Relaxed structures from a DFT study of one K atom on free-standing monolayer 1H-MoS2 with three empty S columns about one ring

They can include metastable forms and reference structures, such as a clean host or a free molecule. Learned potentials proposed many of the starting structures, and made any amorphous part.

A slab (KMo27S48, net moment 1 μB), relaxed in r2SCAN+rVV10:
76
Lattice="14.2758 8.2421 0 -14.2758 8.2421 0 0 0 17" pbc="T T F"
S -11.315 6.536 6.04
S 11.389 6.619 6.048
S -0.029 3.302 6.052
S 3.11 3.537 6.096
S -3.138 3.571 6.086
S -6.357 3.678 6.091
S 6.355 3.676 6.095
S -1.577 6.325 6.099
S 1.566 6.305 6.102
S -4.762 6.409 6.091
S 4.758 6.389 6.092
S -7.993 6.45 6.096
S 8.012 6.454 6.101
S -0.002 9.146 6.091
S -9.646 9.175 6.098
S -6.352 9.187 6.094
S -3.149 9.176 6.091
S 3.148 9.154 6.09
S 6.352 9.167 6.09
S 9.621 9.186 6.087
S 4.713 11.943 6.088
S -4.679 11.98 6.099
S -1.507 12.03 6.082
S 1.527 12.01 6.074
Mo -0.167 1.595 7.637
Mo -3.055 1.77 7.636
Mo -1.565 4.436 7.639
Mo 1.539 4.412 7.638
Mo 4.738 4.544 7.639
Mo -7.965 4.606 7.636
Mo -4.753 4.563 7.639
Mo 7.976 4.614 7.638
Mo -6.365 7.344 7.64
Mo -3.16 7.31 7.639
Mo -0.003 7.276 7.638
Mo 3.154 7.291 7.638
Mo 6.368 7.331 7.64
Mo -9.633 7.362 7.638
Mo 9.653 7.388 7.64
Mo 12.809 7.62 7.616
Mo -11.271 9.97 7.635
Mo -7.966 10.084 7.64
Mo -4.733 10.115 7.639
Mo -1.558 10.116 7.634
Mo 1.562 10.105 7.632
Mo 4.74 10.089 7.636
Mo 7.954 10.086 7.639
Mo 3.102 12.904 7.625
Mo -3.052 12.953 7.629
Mo 0.034 13.046 7.601
Mo 1.453 15.578 7.607
S -0.031 3.301 9.224
S 3.109 3.536 9.177
S -3.138 3.57 9.189
S -6.359 3.679 9.185
S 6.356 3.677 9.182
S -1.576 6.325 9.177
S 1.566 6.305 9.174
S -7.996 6.448 9.18
S -4.761 6.408 9.188
S 4.756 6.389 9.185
S 8.012 6.453 9.178
S 11.408 6.628 9.213
S -0.001 9.149 9.178
S -9.648 9.174 9.177
S -6.351 9.188 9.185
S -3.147 9.179 9.183
S 3.146 9.159 9.18
S 6.35 9.17 9.187
S 9.621 9.188 9.189
S 4.704 11.948 9.176
S -4.673 11.984 9.172
S -1.494 12.047 9.161
S 1.518 12.026 9.164
S 2.934 14.784 9.209
K 0.001 14.427 10.96

A slab (KMo27S48, net moment 1 μB), relaxed in r2SCAN+rVV10:
76
Lattice="14.2758 8.2421 0 -14.2758 8.2421 0 0 0 17" pbc="T T F"
S -11.329 6.584 6.048
S 11.33 6.586 6.048
S -0.002 3.288 6.054
S -3.125 3.541 6.096
S 3.122 3.539 6.097
S -6.356 3.675 6.097
S 6.355 3.675 6.098
S -1.57 6.307 6.107
S 1.568 6.306 6.108
S -7.988 6.448 6.101
S -4.753 6.395 6.097
S 4.751 6.394 6.097
S 7.988 6.448 6.101
S -0.001 9.149 6.098
S -9.62 9.177 6.097
S -6.345 9.177 6.097
S -3.144 9.167 6.098
S 3.143 9.167 6.097
S 6.343 9.176 6.097
S 9.618 9.177 6.096
S -4.696 11.965 6.1
S -1.516 12.034 6.087
S 1.515 12.033 6.086
S 4.695 11.964 6.1
Mo -0.007 1.582 7.64
Mo -1.551 4.409 7.643
Mo 1.549 4.408 7.644
Mo -4.743 4.547 7.644
Mo 4.741 4.546 7.644
Mo -7.966 4.609 7.643
Mo 7.965 4.61 7.643
Mo -6.358 7.335 7.646
Mo -3.152 7.298 7.644
Mo -0.001 7.273 7.643
Mo 3.151 7.298 7.644
Mo 6.356 7.335 7.646
Mo -9.621 7.369 7.645
Mo 9.621 7.37 7.645
Mo -12.761 7.516 7.618
Mo 12.761 7.525 7.617
Mo -11.238 9.969 7.641
Mo 11.235 9.971 7.641
Mo -7.953 10.084 7.645
Mo -4.733 10.104 7.643
Mo -1.559 10.118 7.639
Mo 1.557 10.118 7.638
Mo 4.731 10.103 7.643
Mo 7.951 10.084 7.644
Mo -3.08 12.938 7.633
Mo 3.08 12.937 7.633
Mo 0.001 13.063 7.608
S -0.002 3.288 9.23
S -3.124 3.539 9.187
S 3.122 3.538 9.188
S -6.357 3.676 9.19
S 6.356 3.676 9.19
S -1.569 6.307 9.179
S 1.568 6.306 9.179
S -7.989 6.446 9.188
S -4.752 6.394 9.192
S 4.75 6.394 9.192
S 7.988 6.447 9.188
S -11.35 6.59 9.219
S 11.352 6.594 9.218
S -9.622 9.177 9.19
S -6.343 9.179 9.192
S -3.142 9.17 9.186
S -0.001 9.151 9.182
S 3.14 9.17 9.185
S 6.342 9.178 9.191
S 9.62 9.178 9.19
S -4.688 11.97 9.179
S 1.504 12.049 9.166
S 4.688 11.968 9.178
S -1.505 12.05 9.166
K -0.005 14.481 10.952

A slab (KMo27S48, net moment 1 μB), relaxed in r2SCAN+rVV10:
76
Lattice="14.2758 8.2421 0 -14.2758 8.2421 0 0 0 17" pbc="T T F"
S 0.009 3.314 6.016
S 3.133 3.572 6.049
S 11.329 6.542 6.04
S -11.402 6.595 6.016
S -9.617 9.171 6.049
S -3.121 3.527 6.08
S 6.358 3.672 6.068
S -1.58 6.302 6.082
S 1.566 6.324 6.076
S -8.018 6.438 6.076
S -4.766 6.382 6.074
S 4.757 6.402 6.069
S 7.991 6.441 6.078
S -0.007 9.143 6.076
S -6.354 9.163 6.069
S -3.154 9.152 6.075
S 3.143 9.167 6.074
S 6.348 9.179 6.075
S 9.643 9.164 6.077
S -4.703 11.944 6.078
S 7.913 11.909 6.076
S -1.519 12.013 6.077
S 1.493 12.02 6.08
S 4.667 11.967 6.082
Mo 0.165 1.576 7.574
Mo 3.048 1.761 7.582
Mo -1.55 4.409 7.617
Mo 1.553 4.429 7.605
Mo -4.749 4.537 7.621
Mo 4.748 4.554 7.612
Mo 7.963 4.599 7.619
Mo -6.379 7.324 7.618
Mo -3.164 7.286 7.622
Mo -0.008 7.27 7.618
Mo 3.152 7.3 7.618
Mo 6.36 7.334 7.62
Mo -9.665 7.375 7.605
Mo 9.626 7.353 7.622
Mo 12.787 7.384 7.631
Mo -12.829 7.599 7.573
Mo 11.269 9.953 7.618
Mo -7.959 10.08 7.612
Mo -4.745 10.085 7.62
Mo -1.57 10.102 7.621
Mo 1.553 10.105 7.621
Mo 4.727 10.103 7.622
Mo 7.962 10.075 7.621
Mo 6.29 12.845 7.618
Mo -3.096 12.904 7.622
Mo 3.042 12.939 7.617
Mo -0.023 13.027 7.618
S 0.02 3.272 9.185
S -3.119 3.527 9.157
S 3.124 3.556 9.151
S 6.354 3.67 9.161
S -1.577 6.299 9.156
S 1.565 6.312 9.152
S -8.028 6.443 9.152
S -4.77 6.383 9.166
S 4.754 6.397 9.164
S 7.988 6.439 9.163
S 11.321 6.537 9.209
S -11.434 6.625 9.185
S -0.008 9.14 9.164
S -9.636 9.171 9.151
S -6.36 9.163 9.164
S -3.155 9.153 9.166
S 3.142 9.164 9.167
S 6.348 9.178 9.166
S 9.643 9.166 9.161
S -4.706 11.942 9.163
S 7.91 11.91 9.164
S -1.518 12.012 9.161
S 1.494 12.022 9.157
S 4.666 11.971 9.156
K 1.847 1.065 10.984

A slab (KMo27S48, net moment 1 μB), relaxed in r2SCAN+rVV10:
76
Lattice="14.2758 8.2421 0 -14.2758 8.2421 0 0 0 17" pbc="T T F"
S 0.054 3.349 6.051
S -3.079 3.501 6.09
S 3.155 3.527 6.102
S -4.748 6.344 6.102
S -1.549 6.292 6.104
S 1.609 6.307 6.105
S -8.013 6.41 6.112
S 4.793 6.364 6.101
S 8.033 6.399 6.105
S -9.633 9.14 6.101
S -6.345 9.123 6.101
S -3.14 9.112 6.101
S 0.023 9.106 6.101
S 3.181 9.134 6.102
S 6.385 9.141 6.102
S 9.682 9.118 6.091
S -7.898 11.871 6.102
S -4.68 11.899 6.105
S -1.501 11.946 6.1
S 4.696 11.934 6.112
S 7.941 11.872 6.103
S 1.522 11.971 6.101
S -2.887 14.726 6.052
S 2.864 14.801 6.059
Mo 0.141 1.642 7.621
Mo -1.514 4.407 7.636
Mo 1.589 4.432 7.649
Mo -4.716 4.495 7.643
Mo 4.775 4.518 7.649
Mo 0.027 7.245 7.647
Mo -9.666 7.343 7.648
Mo -6.363 7.285 7.648
Mo -3.143 7.252 7.647
Mo 3.192 7.274 7.65
Mo 6.402 7.297 7.647
Mo 9.684 7.312 7.637
Mo 11.332 9.917 7.612
Mo -11.245 9.972 7.645
Mo -7.951 10.038 7.648
Mo -4.728 10.043 7.65
Mo -1.549 10.049 7.648
Mo 8.002 10.038 7.643
Mo 1.585 10.066 7.648
Mo 4.763 10.069 7.649
Mo -6.283 12.798 7.647
Mo 6.316 12.811 7.648
Mo -3.064 12.852 7.649
Mo -0.005 12.948 7.645
Mo 3.061 12.899 7.648
Mo -1.356 15.492 7.622
Mo 1.381 15.643 7.645
S 0.049 3.326 9.222
S -3.07 3.484 9.171
S 3.154 3.526 9.193
S -4.746 6.341 9.19
S -1.549 6.283 9.183
S 1.606 6.307 9.192
S -8.013 6.41 9.184
S 4.796 6.364 9.196
S 8.041 6.403 9.182
S -9.634 9.14 9.192
S -6.346 9.122 9.196
S -3.139 9.109 9.196
S 0.023 9.104 9.194
S 3.181 9.135 9.196
S 6.389 9.141 9.19
S 9.703 9.119 9.171
S -7.896 11.872 9.194
S -4.681 11.901 9.191
S -1.5 11.947 9.194
S 4.696 11.935 9.184
S 7.943 11.871 9.187
S 1.521 11.972 9.193
S -2.87 14.74 9.223
S 2.864 14.801 9.234
K 12.569 9.198 10.949

A slab (KMo27S48, net moment 1 μB), relaxed in r2SCAN+rVV10:
76
Lattice="14.2758 8.2421 0 -14.2758 8.2421 0 0 0 17" pbc="T T F"
K 12.554 9.21 6.049
S 0.047 3.331 7.78
S -3.071 3.485 7.832
S 3.153 3.525 7.81
S -4.747 6.341 7.813
S -1.55 6.285 7.819
S 1.607 6.307 7.811
S -8.014 6.41 7.819
S 4.796 6.364 7.807
S 8.043 6.403 7.82
S -9.636 9.139 7.812
S -6.347 9.123 7.807
S -3.139 9.109 7.806
S 0.023 9.104 7.808
S 3.181 9.135 7.806
S 6.39 9.141 7.813
S 9.704 9.12 7.832
S -7.896 11.872 7.809
S -4.68 11.902 7.811
S -1.5 11.945 7.807
S 4.696 11.934 7.819
S 7.943 11.871 7.816
S 1.522 11.97 7.81
S -2.863 14.742 7.779
S 2.863 14.799 7.769
Mo 0.129 1.647 9.382
Mo -1.515 4.41 9.366
Mo 1.589 4.433 9.354
Mo -4.717 4.496 9.36
Mo 4.774 4.517 9.354
Mo 0.027 7.245 9.356
Mo -9.667 7.342 9.355
Mo -6.363 7.286 9.354
Mo -3.144 7.253 9.356
Mo 3.193 7.274 9.353
Mo 6.404 7.297 9.355
Mo 9.688 7.313 9.366
Mo 11.333 9.92 9.391
Mo -11.247 9.97 9.357
Mo -7.951 10.038 9.354
Mo -4.728 10.044 9.353
Mo -1.549 10.049 9.354
Mo 8.003 10.038 9.36
Mo 1.585 10.065 9.354
Mo 4.764 10.068 9.354
Mo -6.282 12.799 9.355
Mo 6.316 12.81 9.355
Mo -3.062 12.853 9.353
Mo -0.004 12.945 9.357
Mo 3.061 12.897 9.355
Mo -1.344 15.486 9.381
Mo 1.373 15.63 9.358
S -3.079 3.503 10.913
S 3.154 3.526 10.901
S -4.749 6.345 10.901
S -1.55 6.294 10.899
S 1.609 6.307 10.898
S -8.013 6.41 10.891
S 4.794 6.364 10.901
S 8.036 6.399 10.897
S -9.634 9.139 10.901
S -6.346 9.124 10.901
S -3.14 9.112 10.902
S 0.023 9.106 10.901
S 3.181 9.134 10.902
S 6.386 9.14 10.901
S 9.684 9.118 10.912
S -7.898 11.871 10.9
S -4.678 11.9 10.896
S -1.501 11.945 10.903
S 4.696 11.934 10.891
S 7.941 11.872 10.9
S 1.523 11.969 10.903
S 2.863 14.799 10.944
S 0.052 3.353 10.951
S -2.881 14.727 10.95
